Relaxed surfaces of Co2Ca2Si2MgNa2 (I4mm)

Miller indices refer to the conventional cell with roughly a = 3.9 Å, c = 28.1 Å. A slab's termination, or an adsorbate's site, needn't be the most stable one. Unless it was free, the lattice is the bulk crystal's, which may come from another functional.

A (001) slab (2 Ca, 2 Co, 1 Mg, 2 Na and 2 Si atoms), relaxed in r2SCAN+rVV10 with the first 3 atoms held:
9
Lattice="3.8746 0 0 0 3.8746 0 0 0 26.0363" pbc="T T F"
Si 0 0 11.052
Ca 1.937 1.937 12.258
Mg 0 0 14.276
Ca 0 0 7.528
Si 1.937 1.937 8.719
Co 1.937 0 9.891
Co 0 1.937 9.891
Na 1.937 1.937 16.214
Na 0 0 18.605

A (103) slab (6 Ca, 6 Co, 3 Mg, 6 Na and 6 Si atoms), relaxed in r2SCAN+rVV10 with the first 11 atoms held:
27
Lattice="3.8746 0 0 -1.9373 14.8431 0 0 0 25.7922" pbc="T T F"
Ca 0 8.853 11.075
Ca 1.937 13.98 11.152
Na 1.937 5.664 11.824
Co 1.937 11.04 12.006
Si 0 12.112 12.462
Na 0 2.77 12.698
Si 1.937 9.221 13.337
Mg 1.937 0.236 13.725
Co 0 10.281 13.789
Ca 0 7.336 14.641
Ca 1.937 12.463 14.717
Ca 0 11.248 7.377
Na 1.937 7.823 8.013
Co 1.937 12.711 8.727
Si 0 13.75 8.869
Na 0 4.467 9.054
Mg 1.937 1.608 9.846
Si 1.937 10.774 9.766
Co 0 11.819 10.254
Co 1.937 9.479 15.537
Si 0 10.53 16.025
Na 1.937 4.51 16.172
Na 0 0.938 16.447
Si 1.937 7.604 16.974
Co 0 8.597 17.074
Mg 0 12.992 17.475
Ca 1.937 10.133 18.424

A (101) slab (6 Ca, 6 Co, 3 Mg, 6 Na and 6 Si atoms), relaxed in r2SCAN+rVV10 with the first 9 atoms held:
27
Lattice="3.8746 0 0 -1.9373 13.7947 0 0 0 25.8319" pbc="T T F"
Ca 0 10.614 11.346
Co 1.937 12.967 11.68
Si 1.937 0.326 11.844
Mg 1.937 3.518 12.296
Na 1.937 7.727 12.893
Si 1.937 11.554 13.436
Co 0 12.695 13.598
Ca 0 1.248 13.931
Na 0 5.158 14.486
Ca 0 11.884 7.199
Si 1.937 0.914 7.916
Mg 1.937 3.712 8.103
Co 1.937 13.69 8.062
Na 1.937 8.656 8.673
Si 1.937 12.124 9.596
Co 0 13.259 9.785
Ca 0 1.812 10.065
Na 0 5.688 10.316
Ca 0 10.065 15.244
Co 1.937 12.413 15.489
Si 0 13.561 15.679
Mg 1.937 2.613 16.304
Co 0 12.001 17.219
Si 1.937 11.034 17.404
Na 1.937 7.956 17.712
Ca 0 0.107 18.056
Na 0 4.538 18.249

A (103) slab (6 Ca, 6 Co, 3 Mg, 6 Na and 6 Si atoms), relaxed in r2SCAN+rVV10 with the first 12 atoms held:
27
Lattice="3.8746 0 0 -1.9373 14.8431 0 0 0 26.103" pbc="T T F"
Si 1.937 7.704 11.075
Co 0 8.764 11.526
Mg 0 13.562 11.462
Ca 0 5.819 12.378
Ca 1.937 10.946 12.455
Na 1.937 2.629 13.127
Co 1.937 8.006 13.309
Si 0 9.078 13.765
Na 1.937 14.579 14.001
Si 1.937 6.187 14.641
Mg 0 12.044 15.028
Co 0 7.247 15.092
Si 1.937 9.642 7.457
Co 0 10.279 8.144
Ca 1.937 12.348 8.591
Ca 0 7.588 8.695
Na 1.937 4.307 9.526
Co 1.937 9.588 9.809
Na 0 1.231 10.288
Si 0 10.645 10.281
Ca 1.937 9.334 16.097
Ca 0 4.559 16.407
Na 1.937 0.893 16.744
Co 1.937 6.616 16.768
Si 0 7.346 17.44
Na 1.937 12.495 17.876
Mg 0 9.697 18.851

A (114) slab (10 Ca, 10 Co, 5 Mg, 10 Na and 10 Si atoms), relaxed in r2SCAN+rVV10 with the first 18 atoms held:
45
Lattice="5.4796 0 0 2.7398 14.7162 0 0 0 27.9741" pbc="T T F"
Si 2.74 9.556 11.733
Na 2.74 2.794 11.972
Si 5.48 11.707 12.596
Na 5.48 4.947 12.836
Ca 2.74 12.826 13.044
Co 4.11 10.115 13.433
Co 6.849 10.115 13.433
Ca 2.74 7.399 13.819
Mg 5.48 14.699 13.796
Si 5.48 8.536 14.275
Na 5.48 1.774 14.515
Si 2.74 10.687 15.138
Na 2.74 3.927 15.379
Ca 5.48 11.805 15.587
Co 4.11 9.095 15.976
Co 6.849 9.095 15.976
Mg 2.74 13.679 16.339
Ca 5.48 6.379 16.362
Ca 5.48 0.028 7.564
Si 5.48 13.863 7.552
Ca 2.74 9.884 8.539
Co 4.172 12.364 8.491
Co 6.787 12.364 8.491
Mg 2.74 1.828 8.736
Na 5.48 3.888 9.082
Si 5.48 10.753 9.203
Si 2.74 12.817 10.083
Na 2.74 6.024 10.179
Ca 5.48 13.85 10.561
Co 4.092 11.161 10.923
Co 6.867 11.161 10.923
Mg 5.48 1.042 10.984
Ca 5.48 8.474 11.225
Si 2.74 7.472 16.794
Na 2.74 0.891 17.137
Si 5.48 9.629 17.693
Na 5.48 3.157 18.438
Co 4.174 7.975 18.371
Co 6.785 7.975 18.371
Ca 2.74 10.511 18.362
Mg 5.48 12.656 18.709
Ca 2.74 5.602 19.266
Si 5.48 6.53 19.372
Na 2.74 14.252 19.68
Na 2.74 1.59 20.642

A (102) slab (12 Ca, 12 Co, 6 Mg, 12 Na and 12 Si atoms), relaxed in r2SCAN+rVV10 with the first 22 atoms held:
54
Lattice="3.8746 0 0 0 28.3939 0 0 0 26.7123" pbc="T T F"
Mg 1.937 2.626 11.22
Ca 0 9.785 11.238
Si 0 25.16 11.572
Na 1.937 18.68 11.747
Co 1.937 12.071 11.886
Co 1.937 26.268 11.886
Si 0 13.192 12.204
Na 1.937 6.715 12.38
Ca 0 0.155 12.533
Mg 0 16.294 13.084
Ca 1.937 23.453 13.101
Si 1.937 10.434 13.436
Na 0 3.954 13.611
Co 0 11.543 13.75
Co 0 25.74 13.75
Si 1.937 26.861 14.068
Na 0 20.383 14.244
Ca 1.937 13.823 14.397
Mg 1.937 1.568 14.948
Ca 0 8.727 14.965
Si 0 24.102 15.299
Na 1.937 17.622 15.475
Ca 0 11.709 7.277
Si 0 26.601 7.746
Na 1.937 8.366 8.349
Co 1.937 27.329 8.339
Co 1.937 13.333 8.425
Si 0 14.378 8.442
Ca 0 1.045 8.513
Mg 0 17.155 9.164
Ca 1.937 24.718 9.233
Na 0 5.095 9.697
Si 1.937 11.538 9.698
Co 0 12.637 10.051
Co 0 26.863 10.079
Na 0 21.365 10.292
Si 1.937 27.977 10.41
Ca 1.937 14.916 10.68
Co 1.937 11.005 15.581
Co 1.937 25.209 15.596
Si 0 12.113 15.932
Ca 0 27.43 16.337
Na 1.937 6.147 16.88
Mg 0 14.886 16.947
Co 0 10.332 17.215
Si 1.937 9.339 17.25
Ca 1.937 22.733 17.264
Co 0 24.818 17.349
Na 0 2.483 17.656
Si 1.937 25.634 17.916
Na 0 19.18 18.092
Ca 1.937 12.091 18.335
Mg 1.937 28.174 18.994
Na 1.937 16.095 19.338

A (104) slab (14 Ca, 14 Co, 7 Mg, 14 Na and 14 Si atoms), relaxed in r2SCAN+rVV10 with the first 25 atoms held:
63
Lattice="3.8746 0 0 0 31.4065 0 0 0 27.9587" pbc="T T F"
Mg 1.937 26.61 11.93
Si 0 7.147 12.024
Ca 1.937 18.813 11.961
Na 0 15.559 12.342
Si 1.937 4.175 12.565
Ca 0 23.899 12.619
Na 1.937 12.586 12.882
Co 0 5.177 13.134
Co 0 20.88 13.134
Ca 0 2.154 13.646
Mg 0 9.951 13.615
Si 1.937 21.894 13.709
Na 1.937 30.307 14.027
Si 0 18.922 14.25
Ca 1.937 7.239 14.304
Na 0 27.333 14.567
Co 1.937 4.221 14.819
Co 1.937 19.924 14.819
Ca 1.937 16.901 15.331
Mg 1.937 24.698 15.3
Si 0 5.235 15.394
Na 0 13.647 15.712
Si 1.937 2.263 15.935
Ca 0 21.986 15.989
Na 1.937 10.674 16.252
Si 0 23.225 7.51
Co 1.937 23.76 8.272
Ca 1.937 21.031 8.492
Na 0 17.679 8.925
Ca 0 25.773 8.939
Si 1.937 6.351 9.136
Na 1.937 14.528 9.46
Co 0 22.892 9.843
Co 0 6.941 9.867
Ca 0 4.228 10.185
Si 1.937 23.877 10.439
Ca 1.937 9.011 10.476
Mg 0 11.908 10.451
Na 1.937 0.901 10.655
Si 0 20.887 10.873
Na 0 29.208 11.037
Co 1.937 6.145 11.475
Co 1.937 21.858 11.466
Co 0 3.263 16.484
Co 0 18.949 16.489
Mg 0 8.029 17.046
Si 1.937 19.936 17.099
Na 1.937 28.346 17.371
Ca 0 0.462 17.514
Si 0 16.944 17.516
Ca 1.937 5.229 17.733
Na 0 25.219 18.023
Co 1.937 2.46 18.094
Co 1.937 17.921 18.118
Mg 1.937 22.525 18.625
Si 0 3.11 18.839
Ca 1.937 15.026 19.002
Na 0 11.398 19.117
Ca 0 19.778 19.508
Co 0 17.025 19.685
Na 1.937 8.143 19.92
Si 1.937 17.567 20.443
Mg 0 5.29 20.497

A (1 0 13) slab (12 Ca, 12 Co, 6 Mg, 12 Na and 12 Si atoms), relaxed in r2SCAN+rVV10 with the first 31 atoms held:
54
Lattice="3.8746 0 0 -1.9373 28.6502 0 0 0 30.2452" pbc="T T F"
Co 0 1.397 12.37
Na 1.937 14.627 12.384
Si 0 3.655 12.471
Ca 1.937 5.933 12.607
Ca 1.937 23.805 13.051
Si 0 26.091 13.204
Co 0 28.344 13.294
Mg 0 8.598 13.458
Na 0 17.436 13.5
Na 1.937 11.221 14.231
Co 1.937 26.641 14.217
Si 0 0.249 14.318
Ca 1.937 2.527 14.454
Ca 1.937 20.399 14.898
Si 0 22.685 15.051
Co 0 24.938 15.141
Mg 0 5.192 15.305
Na 0 14.03 15.347
Na 1.937 7.815 16.078
Co 1.937 23.235 16.064
Si 1.937 25.493 16.165
Ca 0 27.771 16.301
Ca 1.937 16.993 16.745
Si 0 19.279 16.898
Co 0 21.532 16.988
Mg 0 1.786 17.152
Na 0 10.624 17.194
Na 1.937 4.409 17.925
Co 1.937 19.829 17.911
Si 1.937 22.087 18.012
Ca 0 24.365 18.148
Ca 0 5.567 7.578
Si 1.937 7.9 7.788
Co 0 8.007 8.74
Ca 0 1.99 9.388
Si 1.937 4.259 9.526
Co 1.937 6.5 9.678
Ca 1.937 9.46 10.309
Co 0 4.791 10.548
Si 0 7.042 10.691
Ca 1.937 27.223 11.222
Si 1.937 0.836 11.339
Co 1.937 3.092 11.461
Mg 0 11.93 11.807
Co 0 18.17 18.725
Mg 1.937 26.993 19.037
Na 0 7.277 19.127
Si 1.937 18.139 19.569
Na 1.937 0.989 19.732
Ca 0 20.636 19.977
Mg 1.937 23.466 20.677
Na 0 3.868 20.944
Na 0 26.068 21.645
Na 0 0.449 22.619

A (102) slab (12 Ca, 12 Co, 6 Mg, 12 Na and 12 Si atoms), relaxed in r2SCAN+rVV10 with the first 21 atoms held:
54
Lattice="3.8746 0 0 0 28.3939 0 0 0 25.6518" pbc="T T F"
Ca 0 0.155 10.687
Mg 0 16.294 11.238
Ca 1.937 23.453 11.255
Si 1.937 10.434 11.589
Na 0 3.954 11.764
Co 0 11.543 11.903
Co 0 25.74 11.903
Si 1.937 26.861 12.221
Na 0 20.383 12.398
Ca 1.937 13.823 12.55
Mg 1.937 1.568 13.101
Ca 0 8.727 13.118
Si 0 24.102 13.453
Na 1.937 17.622 13.628
Co 1.937 11.014 13.767
Co 1.937 25.211 13.767
Si 0 12.135 14.085
Na 1.937 5.657 14.261
Ca 0 27.492 14.414
Mg 0 15.236 14.965
Ca 1.937 22.395 14.982
Ca 1.937 25.287 7.318
Si 1.937 11.74 7.778
Na 0 5.1 8.02
Mg 0 17.535 8.047
Na 0 21.757 8.305
Co 0 12.48 8.361
Ca 1.937 14.624 8.411
Co 0 26.959 8.434
Si 1.937 27.995 8.43
Mg 1.937 2.394 9.04
Ca 0 9.878 9.249
Si 0 25.185 9.725
Co 1.937 12.102 10.084
Na 1.937 19.047 10.093
Co 1.937 26.285 10.069
Si 0 13.225 10.409
Na 1.937 6.792 10.546
Si 1.937 9.33 15.251
Na 0 2.675 15.607
Co 0 10.444 15.582
Co 0 24.662 15.599
Si 1.937 25.776 15.949
Ca 1.937 12.65 16.437
Mg 1.937 0.127 17.054
Na 0 19.945 17.085
Ca 0 7.877 17.192
Co 1.937 23.999 17.24
Co 1.937 10.002 17.317
Na 1.937 16.594 17.314
Si 0 23.011 17.274
Si 0 10.72 17.902
Na 1.937 4.282 18.112
Ca 0 25.732 18.353

A (107) slab (8 Ca, 8 Co, 4 Mg, 8 Na and 8 Si atoms), relaxed in r2SCAN+rVV10 with the first 11 atoms held:
36
Lattice="3.8746 0 0 -1.9373 19.247 0 0 0 26.2762" pbc="T T F"
Co 1.937 16.646 11.071
Co 0 15.281 12.446
Ca 0 18.328 12.742
Mg 0 1.879 12.789
Na 1.937 4.613 12.775
Na 0 7.625 13.034
Si 0 13.098 13.009
Si 1.937 16.108 13.267
Ca 1.937 10.864 13.521
Co 1.937 13.916 13.821
Co 0 12.551 15.196
Si 0 18.814 7.544
Ca 1.937 16.527 8.018
Co 1.937 19.189 8.426
Ca 1.937 1.793 9.494
Co 0 18.031 9.761
Na 1.937 7.27 9.914
Mg 0 4.557 10.274
Na 0 10.384 10.256
Si 0 15.847 10.263
Si 1.937 18.848 10.578
Ca 1.937 13.639 10.781
Na 1.937 1.754 15.543
Ca 0 15.544 15.483
Mg 1.937 18.271 15.576
Na 0 4.826 15.749
Si 0 10.348 15.669
Si 1.937 13.343 16.029
Co 1.937 11.145 16.501
Ca 1.937 8.135 16.679
Co 0 9.92 17.801
Mg 1.937 15.549 18.135
Ca 0 12.624 18.322
Na 0 18.343 18.328
Na 0 2.385 18.506
Si 1.937 10.26 18.674

A (105) slab (8 Ca, 8 Co, 4 Mg, 8 Na and 8 Si atoms), relaxed in r2SCAN+rVV10 with the first 14 atoms held:
36
Lattice="3.8746 0 0 -1.9373 16.7443 0 0 0 27.4224" pbc="T T F"
Ca 0 0.227 11.542
Na 0 13.695 11.594
Na 1.937 10.682 11.833
Mg 0 7.987 12.296
Ca 1.937 5.22 12.709
Co 1.937 2.166 12.917
Si 0 3.116 13.591
Si 1.937 0.105 13.831
Co 0 1.045 14.498
Ca 1.937 14.73 14.703
Na 0 11.454 14.755
Na 1.937 8.441 14.993
Mg 0 5.746 15.456
Ca 1.937 2.979 15.869
Si 1.937 4.935 7.537
Ca 0 2.697 8.312
Co 0 5.419 8.339
Na 0 16.097 8.414
Na 1.937 12.956 8.583
Ca 1.937 7.411 9.143
Mg 0 10.3 9.341
Co 1.937 4.46 9.833
Si 0 5.392 10.515
Si 1.937 2.381 10.675
Co 0 3.293 11.356
Co 0 16.659 16.062
Si 0 0.836 16.765
Si 0 14.567 16.887
Co 1.937 15.479 17.582
Na 0 9.08 17.888
Na 1.937 5.984 18.23
Ca 1.937 12.531 18.181
Mg 0 3.27 18.536
Co 0 14.445 19.055
Ca 1.937 0.451 19.151
Si 1.937 14.91 19.865
